Relaxed structures from a DFT study of gaseous 1-C4F8; name: octafluoro-1-butene

They can include metastable forms and fragments. An ion may have rearranged or come apart. Learned potentials proposed many of the starting structures.

The neutral form of the molecule with SMILES FC(F)=C(F)C(F)(F)C(F)(F)F (4 C and 8 F atoms, singlet), relaxed in ωB97X-D3(BJ):
12
pbc="F F F"
F 2.266 0.665 -0.831
C 1.931 -0.219 0.072
F 2.926 -1.019 0.366
C 0.736 -0.323 0.637
F 0.52 -1.296 1.531
C -0.462 0.55 0.362
F -1.133 0.757 1.515
F -0.079 1.744 -0.136
C -1.46 -0.074 -0.652
F -2.514 0.72 -0.82
F -1.877 -1.262 -0.212
F -0.854 -0.243 -1.831

The cation of the molecule with SMILES FC(F)=C(F)C(F)(F)C(F)(F)F (4 C and 8 F atoms, charge +1, doublet), relaxed in ωB97X-D3(BJ):
12
pbc="F F F"
F 2.834 -0.496 1.037
C 1.871 0.089 0.471
F 2.157 0.895 -0.45
C 0.53 -0.17 0.871
F 0.378 -1.025 1.805
C -0.725 0.479 0.258
F -1.68 0.459 1.179
F -0.414 1.735 -0.08
C -1.169 -0.32 -1.012
F -2.192 0.266 -1.581
F -1.469 -1.56 -0.648
F -0.122 -0.352 -1.849

The anion of the molecule with SMILES FC(F)=C(F)C(F)(F)C(F)(F)F (4 C and 8 F atoms, charge -1, doublet), relaxed in ωB97X-D3(BJ):
12
pbc="F F F"
F 3.192 0.115 0.752
C 1.872 -0.129 1.085
F 1.58 0.655 2.167
C 0.94 -0.02 0.003
F 1.227 -0.927 -1.032
C -0.492 0.051 0.264
F -1.068 -0.978 1.061
F -0.834 1.191 0.942
C -1.378 0.013 -1.015
F -2.653 0.33 -0.702
F -1.412 -1.197 -1.589
F -0.975 0.897 -1.937

The neutral form of the molecule with SMILES F[C](C(F)=C(F)F)C(F)(F)F (4 C and 7 F atoms, doublet), relaxed in ωB97X-D3(BJ):
11
pbc="F F F"
F -0.207 -1.623 0.529
C -0.34 -0.382 0.055
C 0.766 0.454 0.068
F 0.638 1.704 -0.393
C 2.024 0.129 0.518
F 2.364 -1.04 0.998
F 3.016 0.986 0.504
C -1.726 -0.107 -0.451
F -1.863 1.135 -0.913
F -2.042 -0.961 -1.442
F -2.629 -0.294 0.527

The cation of the molecule with SMILES F[C](C(F)=C(F)F)C(F)(F)F (4 C and 7 F atoms, charge +1, singlet), relaxed in ωB97X-D3(BJ):
11
pbc="F F F"
F 0.005 -1.734 -0.072
C -0.268 -0.483 -0.097
C 0.68 0.457 0.217
F 0.378 1.74 0.191
C 1.999 0.129 0.575
F 2.426 -1.056 0.648
F 2.838 1.027 0.845
C -1.724 -0.103 -0.498
F -1.665 0.682 -1.562
F -2.394 -1.201 -0.768
F -2.274 0.542 0.521

The anion of the molecule with SMILES F[C](C(F)=C(F)F)C(F)(F)F (4 C and 7 F atoms, charge -1, singlet), relaxed in ωB97X-D3(BJ):
11
pbc="F F F"
F -0.336 -1.497 1.573
C -0.066 -0.911 0.311
C 1.075 -0.085 0.273
F 2.3 -0.716 0.493
C 1.201 1.214 0.006
F 2.342 1.811 -0.392
F 0.196 2.088 -0.093
C -1.31 -0.566 -0.353
F -2.161 0.325 0.302
F -2.133 -1.649 -0.545
F -1.108 -0.015 -1.575

The neutral form of the molecule with SMILES F[C](F)C(F)(F)C(F)=C(F)F (4 C and 7 F atoms, doublet), relaxed in ωB97X-D3(BJ):
11
pbc="F F F"
F -2.548 1.433 0.076
C -1.481 0.835 0.569
F -0.755 1.658 1.308
C -0.678 0.036 -0.447
F -0.208 0.868 -1.415
F -1.528 -0.838 -1.04
C 0.454 -0.71 0.199
F 0.046 -1.572 1.143
C 1.751 -0.601 -0.051
F 2.652 -1.309 0.587
F 2.295 0.2 -0.929

The cation of the molecule with SMILES F[C](F)C(F)(F)C(F)=C(F)F (4 C and 7 F atoms, charge +1, singlet), relaxed in ωB97X-D3(BJ):
11
pbc="F F F"
F 1.255 1.827 0.161
C 0.083 1.477 0.421
F -0.37 1.826 1.533
C -0.702 0.537 -0.498
F -0.25 0.676 -1.738
F -1.995 0.795 -0.401
C -0.34 -0.779 0.147
F -1.189 -1.212 1.066
C 0.782 -1.476 -0.134
F 1.677 -1.068 -0.972
F 1.05 -2.603 0.414

The anion of the molecule with SMILES F[C](F)C(F)(F)C(F)=C(F)F (4 C and 7 F atoms, charge -1, singlet), relaxed in ωB97X-D3(BJ):
11
pbc="F F F"
F -1.356 -1.779 -0.736
C -1.783 -0.666 0.061
F -1.827 0.384 -0.917
C -0.499 -0.313 0.828
F -0.235 -1.294 1.751
F -0.709 0.845 1.534
C 0.773 -0.129 0.02
F 1.48 -1.248 -0.224
C 1.204 0.984 -0.55
F 0.663 2.181 -0.441
F 2.289 1.034 -1.324

The neutral form of the molecule with SMILES F[C]=C(F)C(F)(F)C(F)(F)F (4 C and 7 F atoms, doublet), relaxed in ωB97X-D3(BJ):
11
pbc="F F F"
F 3.206 -0.584 -0.721
C 2.036 -0.035 -0.683
C 1.105 -0.074 0.247
F 1.257 -0.761 1.391
C -0.21 0.644 0.11
F -0.456 1.371 1.224
F -0.16 1.476 -0.951
C -1.426 -0.3 -0.104
F -2.548 0.411 -0.192
F -1.537 -1.155 0.913
F -1.267 -0.994 -1.233

The cation of the molecule with SMILES F[C]=C(F)C(F)(F)C(F)(F)F (4 C and 7 F atoms, charge +1, singlet), relaxed in ωB97X-D3(BJ):
11
pbc="F F F"
F 2.727 -1.002 0.481
C 1.665 -0.435 0.115
C 0.442 -0.773 0.716
F 0.505 -1.692 1.659
C -0.775 -0.223 0.393
F -1.792 -0.637 1.043
F 1.8 0.426 -0.796
C -1.086 0.863 -0.682
F -0.411 1.965 -0.378
F -2.375 1.1 -0.68
F -0.701 0.409 -1.869

The anion of the molecule with SMILES F[C]=C(F)C(F)(F)C(F)(F)F (4 C and 7 F atoms, charge -1, singlet), relaxed in ωB97X-D3(BJ):
11
pbc="F F F"
F 2.546 -1.791 0.636
C 1.251 -1.397 0.274
C 1.14 -0.06 0.346
F 2.132 0.843 0.719
C -0.094 0.675 0.029
F -0.542 1.433 1.098
F 0.096 1.608 -0.976
C -1.322 -0.162 -0.422
F -2.35 0.69 -0.671
F -1.75 -1.004 0.518
F -1.105 -0.834 -1.552
